Relaxed structures: amorphous SiO2/HfO2 with an oxide layer of 75% Nb and 25% In

Each slab has the added oxide between SiO2 below and HfO2 above. Learned potentials melted, quenched and relaxed it. DFT then relaxed only its middle, for up to 12 steps.

A slab (Hf24In2Nb6O114Si24), relaxed in r2SCAN:
170
Lattice="10.5 0 0 0 10.5 0 0 0 30" pbc="T T F"
O 7.487 4.775 5.432
O 4.785 4.361 5.541
O 6.222 2.207 5.704
O 2.153 3.563 5.901
O 9.976 4.324 5.865
O 9.567 6.902 5.897
Si 6.265 3.812 5.99
O 1.538 8.068 6.117
O 0.274 1.742 6.191
Si 8.825 5.439 6.194
O 9.984 9.557 6.286
O 6.051 10.086 6.264
O 8.296 1.01 6.357
Si 0.625 3.317 6.435
Si 3.409 4.463 6.424
O 2.889 5.972 6.446
O 4.306 8.141 6.521
Si 10.488 8.053 6.635
Si 6.728 1.001 6.688
Si 9.77 0.587 6.778
Si 2.859 7.511 6.885
Si 5.507 8.925 7.267
O 6.395 3.799 7.61
O 8.242 5.737 7.681
O 6.797 7.999 7.705
O 0.604 3.731 7.989
O 3.838 4.085 7.958
O 6.477 1.127 8.316
O 0.049 7.833 8.287
O 9.853 0.628 8.385
Si 7.15 6.618 8.498
O 2.609 7.785 8.469
Si 5.287 4.387 8.62
O 4.895 9.647 8.585
O 5.663 5.964 8.686
Si 1.279 8.079 9.302
Si 5.37 0.48 9.358
Si 0.349 3.187 9.456
O 1.259 1.827 9.604
Si 0.352 0.477 9.668
O 4.251 1.59 9.784
O 1.233 9.636 9.755
O 9.299 2.865 9.869
O 7.769 6.974 9.979
O 5.52 3.78 10.099
O 0.786 4.267 10.541
O 1.305 7.069 10.547
O 5.825 10.385 10.785
Si 4.46 2.818 10.867
O 9.999 0.631 11.027
O 3.209 3.826 11.094
Si 9.111 2.003 11.243
Si 7.47 7.665 11.416
O 7.623 1.461 11.453
O 7.992 9.202 11.502
O 5.861 7.721 11.645
Si 1.763 4.024 11.784
Si 7.043 10.496 11.817
Si 1.898 6.864 12.03
O 3.515 6.836 12.078
O 4.853 2.264 12.336
O 9.603 2.782 12.542
O 1.546 5.4 12.639
O 1.602 2.721 12.741
O 8.08 6.86 12.706
Si 4.898 7.186 12.811
O 1.233 8.11 12.82
O 6.681 0.018 13.405
O 2.821 10.247 13.47
In 3.354 1.804 13.602
O 5.769 6.075 13.651
Si 1.428 9.442 13.679
O 0.225 10.47 13.823
O 4.501 8.281 13.937
Hf 0.034 1.958 14.097
Si 7.363 6.274 14.051
O 8.492 1.73 14.643
O 8.053 4.927 14.557
Nb 6.782 1.289 14.876
O 4.667 0.64 14.975
O 1.976 2.13 15.117
O 1.848 8.77 15.173
O 5.872 2.995 15.301
Nb 3.938 9.5 15.254
O 7.465 7.339 15.355
O 10.352 3.017 15.819
O 3.397 4.625 15.981
In 9.023 4.5 16.235
O 5.244 8.647 16.407
O 6.906 0.605 16.569
Hf 1.739 3.511 16.567
O 0.482 5.3 16.608
O 10.476 0.23 16.742
Nb 4.963 3.908 16.687
O 6.116 5.569 16.783
Nb 0.998 9.281 16.894
O 2.985 10.041 16.92
Nb 6.503 7.373 17.005
O 3.607 2.467 17.207
O 10.316 7.938 17.308
O 5.93 2.855 18.121
O 1.328 2.288 18.297
O 8.888 5.006 18.298
O 8.661 2.331 18.399
Hf 0.13 6.123 18.415
Hf 3.197 0.969 18.485
O 2.006 7.449 18.478
O 7.601 7.796 18.468
Hf 6.927 1.076 18.568
O 4.55 4.825 18.561
O 1.861 4.906 18.632
O 4.932 7.449 18.707
O 1.398 10.146 18.724
O 8.562 10.306 18.714
O 5.051 0.128 18.76
Hf 10.196 1.034 18.853
Nb 3.418 6.251 19.18
O 3.41 2.406 19.987
Hf 5.28 3.522 20.045
Hf 8.587 3.705 19.966
O 10.273 7.589 19.965
Hf 8.609 8.816 20.005
Hf 1.585 3.487 20.103
Hf 4.904 9.008 20.06
Hf 1.51 8.697 20.169
O 6.861 2.205 20.312
O 10.333 2.367 20.359
O 10.386 4.891 20.422
O 6.847 4.802 20.514
O 6.772 9.691 20.524
O 3.217 10.101 20.47
O 3.301 4.926 20.642
O 3.304 7.555 20.613
O 10.282 10.086 20.561
O 1.56 3.68 22.197
O 5.062 3.677 22.195
O 8.557 3.679 22.194
O 1.564 8.93 22.201
O 5.058 8.928 22.195
O 8.559 8.928 22.197
O 1.56 0.958 22.393
O 5.058 0.956 22.394
O 8.559 0.955 22.391
O 1.56 6.208 22.391
O 5.06 6.205 22.389
O 8.56 6.207 22.392
Hf 3.31 5.093 22.677
Hf 6.809 5.093 22.678
Hf 10.309 5.095 22.679
Hf 3.309 10.343 22.683
Hf 6.808 10.344 22.679
Hf 10.309 10.345 22.682
Hf 1.56 2.431 23.781
Hf 5.059 2.431 23.782
Hf 8.558 2.431 23.779
Hf 1.562 7.679 23.783
Hf 5.06 7.68 23.779
Hf 8.56 7.68 23.782
O 3.308 1.284 24.208
O 6.81 1.285 24.204
O 10.309 1.286 24.206
O 3.311 3.726 24.153
O 6.809 3.728 24.155
O 10.306 3.727 24.152
O 3.311 6.532 24.204
O 6.81 6.534 24.203
O 10.311 6.534 24.206
O 3.313 8.975 24.159
O 6.807 8.977 24.154
O 10.309 8.976 24.157

A slab (Hf24In2Nb6O114Si24), relaxed in r2SCAN:
170
Lattice="10.5 0 0 0 10.5 0 0 0 30" pbc="T T F"
O 8.751 1.072 5.442
O 0.899 1.515 5.559
O 9.747 3.645 5.649
O 7.981 8.925 5.719
O 6.188 0.344 5.919
O 9.071 6.394 5.926
O 3.649 1.097 5.973
Si 9.928 2.061 6.029
Si 7.746 10.481 6.159
O 7.373 4.471 6.298
Si 8.949 4.845 6.431
Si 2.13 1.106 6.557
Si 8.864 7.868 6.601
O 10.311 8.581 6.68
Si 5.07 1.144 6.772
O 5.533 2.681 6.938
O 1.906 10.106 7.134
Si 6.373 3.944 7.449
O 9.815 1.931 7.658
O 2.064 2.247 7.69
O 8.029 0.079 7.765
O 5.334 5.141 7.789
Si 0.784 9.171 7.817
O 9.45 4.824 7.988
O 8.181 7.773 8.086
O 4.922 0.519 8.272
O 1.421 7.861 8.502
Si 9.256 0.728 8.597
O 7.304 3.575 8.742
O 10.433 10.126 8.829
O 3.167 4.187 8.939
Si 4.35 5.271 9.058
O 3.718 6.763 9.137
Si 2.384 2.801 9.154
Si 8.463 4.596 9.287
Si 4.081 0.274 9.642
Si 2.656 7.863 9.56
O 3.259 9.368 9.609
Si 8.392 7.484 9.672
O 7.801 5.979 9.826
O 3.224 1.627 9.895
O 9.14 1.42 10.046
O 1.016 2.884 10.037
O 9.928 7.401 10.189
O 5.143 4.937 10.423
O 9.246 3.975 10.534
O 7.705 8.623 10.583
Si 10.064 2.596 10.707
O 5.011 0.161 10.937
O 1.987 7.309 10.933
O 5.985 2.587 11.392
Si 0.482 7.732 11.354
Si 5.458 4.072 11.757
O 0.588 9.26 11.845
Si 5.841 1.088 11.959
O 7.26 0.341 12.059
Si 7.461 9.229 12.096
O 10.146 2.248 12.284
O 4.064 3.924 12.57
O 6.557 4.829 12.636
O 0.014 6.892 12.723
O 6.155 8.494 12.674
O 8.703 9.031 13.107
O 2.015 2.514 13.306
O 1.912 5.197 13.305
In 6.191 6.632 13.345
O 5.131 1.171 13.424
Si 2.841 3.894 13.576
Si 0.467 2.2 13.659
Hf 0.002 9.275 13.743
Si 1.047 6.403 13.904
O 1.743 7.864 14.223
O 4.308 6.499 14.274
O 0.248 0.727 14.379
O 3.936 9.521 14.405
O 0.041 3.348 14.741
Si 4.699 0.401 14.76
O 7.549 6.811 14.936
O 3.21 3.886 15.161
O 0.394 6.005 15.344
Nb 3.722 7.871 15.293
O 3.525 1.215 15.584
O 9.972 8.811 15.674
O 5.964 0.159 15.773
O 8.187 1.761 15.776
O 5.412 2.912 16.18
O 5.267 8.087 16.339
In 9.773 0.423 16.52
Nb 10.498 4.176 16.46
O 8.659 4.801 16.566
Nb 7.5 6.271 16.622
Nb 3.476 2.75 16.664
O 5.851 5.422 16.739
O 2.529 7.607 16.76
Nb 6.796 1.933 16.918
Hf 0.608 7.665 16.983
O 1.782 3.689 17.232
O 10.198 2.459 17.324
Hf 6.073 9.477 17.563
O 0.581 9.71 17.718
O 7.941 0.22 17.771
O 0.266 5.678 17.793
O 7.605 7.885 17.791
O 5.405 0.893 18.081
O 2.633 1.507 18.097
O 7.223 3.072 18.446
O 4.229 3.567 18.433
Nb 5.396 5.101 18.582
O 4.372 9.15 18.667
O 4.043 6.286 18.765
O 7.282 5.684 18.949
Hf 0.971 2.561 19.047
O 0.457 7.668 19.031
Hf 3.856 0.554 19.463
O 10.343 0.895 19.497
O 9.866 3.986 19.68
O 6.654 9.462 19.655
Hf 8.162 0.29 19.785
Hf 0.575 9.546 19.761
O 1.952 4.214 19.944
Hf 0.468 5.777 19.892
Hf 7.562 7.627 19.911
Hf 3.77 7.823 20.076
Hf 7.897 3.876 20.151
O 2.526 9.523 20.204
O 9.095 9.12 20.277
O 5.653 4.346 20.377
Hf 3.773 3.527 20.55
O 2.394 1.808 20.55
O 5.068 1.752 20.565
O 8.494 2.022 20.635
O 9.115 6.482 20.628
O 5.65 7.202 20.631
O 2.156 6.78 20.676
O 0.348 0.135 22.243
O 3.849 0.13 22.241
O 7.353 0.129 22.241
O 0.355 5.386 22.248
O 3.847 5.378 22.245
O 7.348 5.38 22.243
O 0.35 2.663 22.434
O 3.85 2.656 22.438
O 7.352 2.656 22.437
O 0.352 7.911 22.437
O 3.85 7.905 22.439
O 7.352 7.905 22.438
Hf 2.098 1.545 22.723
Hf 5.6 1.543 22.725
Hf 9.102 1.543 22.727
Hf 2.1 6.793 22.732
Hf 5.6 6.792 22.728
Hf 9.102 6.794 22.727
Hf 0.351 4.129 23.829
Hf 3.849 4.127 23.828
Hf 7.351 4.127 23.826
Hf 0.351 9.381 23.827
Hf 3.851 9.379 23.825
Hf 7.352 9.378 23.826
O 2.099 0.173 24.196
O 5.6 0.171 24.197
O 9.099 0.172 24.201
O 2.101 5.422 24.208
O 5.599 5.42 24.201
O 9.098 5.421 24.198
O 2.099 2.979 24.252
O 5.601 2.979 24.251
O 9.102 2.98 24.254
O 2.101 8.233 24.255
O 5.601 8.23 24.252
O 9.102 8.23 24.254

A slab (Hf24In2Nb6O114Si24), relaxed in r2SCAN:
170
Lattice="10.5 0 0 0 10.5 0 0 0 30" pbc="T T F"
O 8.5 3.417 5.094
O 6.526 1.433 5.612
Si 7.221 2.867 6.013
O 3.839 0.305 6.182
O 5.876 3.805 6.226
Si 9.366 3.855 6.483
Si 5.399 0.698 6.578
O 9.153 5.465 6.636
O 0.466 3.497 6.703
O 6.089 9.77 6.846
O 1.533 9.385 7.033
Si 2.679 0.043 7.33
O 3.312 3.668 7.326
O 8.234 2.994 7.365
O 7.688 7.738 7.424
Si 4.943 3.433 7.537
O 1.906 1.447 7.561
Si 1.785 3.06 7.628
O 5.182 1.82 7.769
Si 8.811 6.591 7.756
O 10.291 7.312 7.949
Si 6.584 8.789 8.013
Si 1.046 8.331 8.212
O 5.242 8.067 8.636
O 5.672 4.279 8.717
O 2.461 7.602 8.655
O 3.459 9.999 8.676
O 8.081 5.749 8.954
O 1.367 3.552 9.125
O 7.314 9.8 9.062
Si 3.756 8.474 9.207
O 0.505 9.265 9.426
Si 6.801 5.021 9.679
O 9.114 0.457 10.298
O 1.088 1.157 10.298
Si 0.829 2.752 10.421
O 9.779 3.129 10.414
Si 7.592 0.013 10.473
Si 0.104 10.396 10.486
O 6.133 6.214 10.589
O 7.42 4.015 10.783
O 3.657 8.227 10.764
O 6.591 1.197 11.06
Si 8.838 3.777 11.535
O 1.498 3.202 11.814
O 7.305 9.614 11.839
O 9.537 5.196 12.006
O 0.157 9.823 11.994
Si 6.302 6.544 12.177
Si 3.786 7.752 12.286
Si 6.38 0.352 12.484
O 5.365 7.786 12.611
O 3.317 6.227 12.675
O 7.762 6.915 12.692
O 4.839 0.091 12.819
O 8.778 2.816 12.814
O 3.813 3.535 12.863
O 5.755 5.251 12.992
Si 2.399 2.768 13.072
Si 9.176 6.3 13.126
O 2.963 8.873 13.087
O 2.55 1.161 13.177
O 10.207 7.544 13.186
Si 4.213 5.014 13.365
Si 10.303 9.142 13.388
Si 3.439 10.359 13.597
O 6.995 0.907 13.879
O 9.062 9.769 14.245
O 1.755 3.398 14.416
O 0.958 9.508 14.446
O 9.13 5.591 14.595
In 8.814 3.398 14.715
O 4.02 5.053 14.984
O 6.759 3.784 15.139
O 3.413 10.139 15.193
Nb 7.837 0.074 15.39
O 6.558 9.171 15.368
Nb 1.708 8.614 15.91
Si 1.449 3.384 16.019
O 3.05 7.315 15.994
O 8.213 1.801 16.108
O 10.379 3.823 16.067
O 0.378 7.406 16.273
O 5.48 1.673 16.664
O 1.997 2.055 16.685
Nb 3.825 5.739 16.719
Hf 9.541 5.886 16.653
Nb 6.582 3.143 16.795
O 8.072 7.138 16.837
In 3.619 0.771 16.902
O 5.365 6.826 16.938
O 2.047 4.645 16.978
Nb 6.546 8.277 17.045
O 8.201 4.393 17.346
O 1.723 9.74 17.349
O 8.148 9.811 17.329
O 5.074 4.288 17.374
O 5.075 9.546 17.508
O 10.161 5.769 18.7
O 3.42 5.83 18.797
O 3.317 0.561 19.021
O 10.164 0.482 19.052
O 6.749 3.05 19.059
O 6.745 8.325 19.075
O 10.224 8.54 19.123
O 3.253 3.312 19.235
O 10.33 3.284 19.164
Hf 1.536 4.444 19.216
O 6.827 0.293 19.314
O 6.756 5.586 19.287
O 3.218 8.548 19.308
Nb 8.599 9.883 19.345
Hf 8.505 4.474 19.379
Hf 1.489 9.752 19.401
Hf 5.038 4.491 19.48
Hf 4.99 9.748 19.504
Hf 10.294 1.9 20.633
O 1.496 5.951 20.57
Hf 3.248 7.095 20.627
Hf 10.259 7.134 20.552
Hf 6.767 1.798 20.682
Hf 3.252 1.889 20.651
Hf 6.771 7.048 20.668
O 1.515 0.729 20.81
O 8.623 5.984 20.838
O 4.968 0.748 20.929
O 8.585 0.697 20.881
O 4.924 5.961 20.908
O 8.48 8.559 20.972
O 5.072 3.235 21.102
O 8.485 3.217 21.062
O 1.508 3.271 21.073
O 1.439 8.463 21.093
O 5.078 8.451 21.106
O 3.264 7.35 22.749
O 3.262 2.099 22.758
O 6.758 2.102 22.76
O 10.264 2.106 22.756
O 6.763 7.354 22.753
O 10.263 7.356 22.757
O 3.263 4.624 22.945
O 6.764 4.629 22.948
O 6.765 9.882 22.946
O 10.264 9.882 22.943
O 10.262 4.633 22.954
O 3.264 9.877 22.951
Hf 1.51 3.514 23.24
Hf 5.013 3.51 23.239
Hf 8.514 3.516 23.241
Hf 1.513 8.764 23.235
Hf 5.015 8.764 23.235
Hf 8.514 8.765 23.236
Hf 3.264 0.847 24.342
Hf 6.764 0.847 24.341
Hf 10.265 0.849 24.338
Hf 3.264 6.098 24.332
Hf 6.764 6.1 24.336
Hf 10.264 6.103 24.342
O 1.51 2.141 24.714
O 5.009 2.143 24.718
O 8.515 2.141 24.711
O 1.516 7.393 24.708
O 5.013 7.392 24.707
O 8.513 7.395 24.709
O 1.516 4.952 24.765
O 5.013 4.951 24.759
O 8.511 4.953 24.77
O 1.512 10.199 24.764
O 5.016 10.201 24.763
O 8.515 10.199 24.764

A slab (Hf24In2Nb6O114Si24), relaxed in r2SCAN:
170
Lattice="10.5 0 0 0 10.5 0 0 0 30" pbc="T T F"
O 1.021 2.878 5.485
O 8.848 3.365 5.465
O 9.662 0.844 5.615
O 8.934 8.699 5.612
O 3.728 3.622 5.65
O 1.872 5.429 5.671
O 8.555 5.945 5.694
O 6.349 4.383 5.946
O 5.6 1.878 5.953
Si 10.038 2.383 6.004
Si 2.183 3.877 6.08
Si 7.954 4.515 6.211
O 3.03 7.819 6.299
Si 8.817 10.15 6.347
Si 5.149 3.364 6.398
Si 9.135 7.288 6.413
O 4.617 9.996 6.467
O 7.244 10.468 6.464
Si 1.817 6.752 6.627
O 0.26 7.228 6.591
Si 5.798 0.552 6.843
Si 4.233 8.568 7.134
O 5.679 7.827 7.329
O 10.024 2.492 7.632
O 2.139 3.711 7.701
O 8.171 4.303 7.826
O 8.223 7.359 7.772
O 9.385 9.998 7.848
O 4.959 3.397 8.026
O 2.187 6.271 8.138
O 5.723 0.973 8.425
Si 6.803 7.678 8.498
Si 9.48 3.697 8.574
O 3.749 8.803 8.648
O 1.15 9.013 8.645
O 0.044 4.913 8.677
Si 1.66 4.864 8.733
Si 10.202 9.527 9.129
Si 5.306 2.336 9.209
O 6.292 6.485 9.492
O 7.049 8.939 9.542
Si 2.457 8.822 9.609
O 9.498 8.35 10.036
O 10.307 0.319 10.095
O 6.527 2.921 10.12
O 9.299 3.154 10.069
O 2.177 4.549 10.206
O 4.088 2.091 10.264
O 2.352 7.441 10.461
O 2.568 9.967 10.722
Si 8.091 8.687 10.803
Si 6.119 6.546 11.108
Si 6.55 3.501 11.639
O 4.702 7.12 11.615
O 7.376 7.48 11.649
Si 9.987 0.228 11.68
Si 9.525 3.185 11.667
O 6.146 5.059 11.704
Si 1.877 4.452 11.791
O 8.537 9.915 11.795
Si 3.927 2.144 11.895
Si 3.098 7.194 11.872
O 0.277 4.177 12.049
O 9.865 1.724 12.247
O 2.786 3.226 12.322
O 8.046 3.498 12.277
Si 2.385 10.003 12.398
O 5.41 2.639 12.45
O 2.429 5.829 12.476
O 0.726 10.061 12.452
O 3.463 0.759 12.577
O 2.88 8.483 12.828
O 2.174 10.241 14.419
O 7.454 9.248 14.693
O 8.057 1.655 15.063
O 9.157 5.708 15.191
O 10.436 8.729 15.178
O 5.05 1.322 15.333
Nb 6.695 0.289 15.375
In 8.694 7.768 15.506
Nb 1.343 9.685 15.847
O 5.232 9.484 16.06
O 10.446 0.631 16.407
O 10.18 3.411 16.429
O 4.816 6.704 16.516
O 2.409 8.037 16.548
Nb 9.134 1.868 16.621
In 6.099 5.121 16.695
Nb 3.857 2.007 16.762
O 2.408 3.065 16.799
Nb 9.454 5.154 16.895
O 5.022 3.414 16.968
O 7.625 6.656 16.999
O 2.738 0.154 17.109
O 7.482 0.305 17.078
O 7.777 3.819 17.09
Nb 4.32 8.347 17.07
O 10.355 6.867 17.204
Hf 1.546 6.975 18.301
O 0.654 4.951 18.433
O 5.928 8.671 18.572
O 0.829 8.991 18.603
O 8.871 1.864 18.657
O 3.67 1.816 18.762
O 6.099 5.287 18.821
O 3.12 5.454 18.822
O 3.362 8.594 18.845
O 1.08 1.755 18.904
O 8.673 5.316 18.915
O 8.533 8.769 18.901
O 6.342 1.779 18.986
Hf 2.11 3.567 18.971
Hf 2.12 0.019 19.126
Hf 7.377 7.047 19.126
Hf 7.297 10.451 19.137
Hf 7.322 3.541 19.207
O 0.656 6.996 20.162
Hf 10.115 1.781 20.349
Hf 4.574 5.356 20.326
Hf 10.03 8.789 20.277
Hf 4.864 1.802 20.413
Hf 10.076 5.263 20.37
Hf 4.692 8.656 20.407
O 0.7 3.58 20.562
O 5.861 3.601 20.635
O 5.939 7.038 20.564
O 5.869 10.404 20.553
O 0.635 10.492 20.63
O 8.615 0.124 20.719
O 3.357 3.533 20.701
O 3.369 0.041 20.757
O 8.643 3.486 20.769
O 8.673 7.027 20.799
O 3.452 7.03 20.92
O 4.531 1.788 22.477
O 9.778 1.785 22.457
O 4.529 5.287 22.476
O 9.779 5.28 22.461
O 4.531 8.782 22.475
O 9.779 8.786 22.459
O 2.003 1.784 22.664
O 7.25 1.781 22.66
O 2.005 5.28 22.666
O 7.249 5.283 22.654
O 2.006 8.786 22.666
O 7.25 8.781 22.651
Hf 8.367 0.032 22.938
Hf 8.367 3.533 22.939
Hf 8.369 7.032 22.939
Hf 3.119 0.035 22.958
Hf 3.121 3.532 22.962
Hf 3.122 7.034 22.959
Hf 0.526 1.782 24.047
Hf 0.53 5.279 24.049
Hf 0.53 8.783 24.046
Hf 5.786 1.78 24.058
Hf 5.786 5.282 24.055
Hf 5.788 8.779 24.054
O 4.49 0.035 24.43
O 9.734 0.038 24.412
O 4.492 3.536 24.435
O 9.736 3.531 24.414
O 4.49 7.033 24.435
O 9.737 7.033 24.413
O 1.676 0.032 24.479
O 6.934 0.026 24.472
O 1.678 3.529 24.483
O 6.934 3.533 24.472
O 1.677 7.032 24.476
O 6.935 7.032 24.47

A slab (Hf24In2Nb6O114Si24), relaxed in r2SCAN:
170
Lattice="10.5 0 0 0 10.5 0 0 0 30" pbc="T T F"
O 0.058 4.29 5.343
O 0.013 8.662 5.335
O 8.322 10.027 5.414
O 9.067 2.102 5.452
O 1.52 6.485 5.586
O 8.272 7.332 5.609
O 6.614 1.457 5.733
O 2.605 4.09 5.708
O 2.578 8.879 5.675
O 8.034 4.657 5.805
Si 9.26 3.594 6.012
Si 9.034 8.709 5.985
Si 8.101 0.973 6.088
Si 1.323 4.971 6.083
Si 1.286 8.006 6.063
O 4.821 10.1 6.098
O 4.25 2.17 6.192
O 4.728 7.453 6.229
O 4.949 4.838 6.531
Si 3.943 8.838 6.525
Si 5.319 1.043 6.588
Si 3.852 3.66 6.621
Si 8.076 6.075 6.612
Si 5.199 6.271 7.235
O 6.773 6.34 7.496
O 9.481 3.463 7.629
O 9.126 8.83 7.609
O 8.233 0.871 7.711
O 1.112 4.947 7.711
O 9.29 6.03 7.694
O 1.049 8.034 7.676
O 3.565 8.89 8.104
O 5.707 0.946 8.179
O 3.523 3.583 8.181
Si 10.117 4.784 8.333
Si 10.39 8.672 8.612
O 4.507 6.543 8.682
Si 7.152 0.854 8.93
O 1.491 1.993 8.957
O 0.267 10.112 9.199
Si 2.866 2.762 9.423
Si 3.972 7.932 9.361
O 10.127 7.568 9.729
O 7.279 2.272 9.766
Si 0.611 1.016 9.894
O 9.951 4.932 9.923
O 7.575 10.23 10.049
O 3.72 1.534 10.131
O 9.793 1.852 10.245
O 5.121 8.64 10.256
O 2.725 7.753 10.408
O 2.546 3.76 10.67
Si 10.086 6.324 10.743
Si 8.427 2.357 10.898
O 1.454 0.744 11.238
Si 3.041 0.928 11.51
O 1.006 6.181 11.564
Si 7.641 10.297 11.705
O 8.562 3.683 11.783
Si 1.856 7.595 11.758
Si 4.969 9.102 11.818
O 9.089 6.845 11.899
O 3.612 9.994 11.949
O 0.639 8.659 11.963
O 8.066 1.313 12.117
O 6.154 10.112 12.229
Si 2.863 3.64 12.283
O 8.659 9.328 12.474
O 3.206 2.062 12.649
O 4.228 4.446 12.601
Si 9.74 8.161 12.696
O 4.999 7.859 12.787
O 1.623 4.117 13.184
O 2.477 7.261 13.218
Nb 8.793 3.371 13.686
O 9.665 4.91 13.952
Hf 1.07 5.818 14.079
O 10.19 7.629 14.152
In 5.109 4.132 14.347
O 9.683 1.991 14.516
O 7.139 3.601 14.521
Hf 4.267 7.229 14.511
O 5.916 6.058 14.67
O 2.948 5.65 15.03
O 3.915 9.043 15.267
O 9.964 9.818 15.804
In 7.536 5.415 15.894
O 0.362 6.024 15.963
Hf 9.454 1.064 16.31
O 4.72 3.974 16.342
Hf 10.01 7.934 16.44
O 9.092 3.958 16.486
O 8.091 7.308 16.498
O 7.581 0.765 16.648
O 4.423 6.864 16.808
O 1.681 3.991 16.852
O 1.704 8.087 16.92
Nb 3.299 5.242 16.973
Nb 3.183 9.262 16.977
O 2.28 0.344 17.15
Nb 0.042 4.623 17.433
O 6.627 5.333 17.807
O 5.193 1.615 17.983
O 4.85 9.312 18.048
O 10.395 1.566 18.079
Hf 6.289 7.409 18.151
O 10.169 6.346 18.296
O 10.233 8.913 18.34
O 7.31 9.155 18.34
Nb 6.687 0.557 18.354
Hf 5.703 3.56 18.397
O 3.797 4.232 18.519
O 2.394 6.111 18.491
O 7.409 2.498 18.666
Nb 1.265 0.453 18.978
O 2.526 9.223 19.126
O 9.983 4.044 19.228
Hf 1.227 7.595 19.192
O 8.397 0.452 19.459
O 7.798 7.177 19.526
O 4.966 7.286 19.715
Hf 8.848 9.02 19.877
Hf 8.9 2.396 20.02
O 2.229 1.395 20.082
Hf 3.592 5.412 20.215
Hf 9.015 5.732 20.216
Hf 4.385 9.185 20.201
O 5.812 0.103 20.262
O 5.393 4.098 20.316
O 0.259 10.252 20.452
O 10.234 7.49 20.621
O 2.156 4.27 20.718
O 7.961 4.064 20.818
O 2.33 7.062 20.879
O 7.933 1.582 21.624
O 10.447 2.14 21.637
O 3.11 9.765 21.724
O 10.277 5.304 21.87
O 8.023 6.378 21.936
O 8.195 9.209 21.992
O 4.606 5.592 22.052
O 5.511 8.966 22.134
Hf 1.4 0.416 22.334
Hf 1.114 3.761 22.298
Hf 6.098 4.074 22.319
Hf 6.54 0.312 22.401
O 5.403 2.152 22.474
Hf 1.006 7.023 22.555
O 0.548 8.992 22.67
O 2.427 2.312 22.825
Hf 6.678 7.495 23.081
Hf 9.098 1.997 23.244
O 2.042 5.218 23.304
O 7.731 3.492 23.366
Hf 8.886 5.305 23.461
Hf 3.886 9.132 23.537
Hf 9.271 9.276 23.703
O 6.608 5.568 23.767
O 2.589 7.545 23.763
O 7.92 0.453 23.909
O 10.418 0.547 23.854
Hf 4.013 1.902 23.907
O 10.194 3.685 23.887
Hf 3.896 5.805 23.867
O 9.969 6.965 23.947
O 5.204 0.213 24.027
O 2.691 0.194 24.067
O 4.974 7.518 24.3
O 4.343 3.853 24.382
O 7.737 8.254 24.474
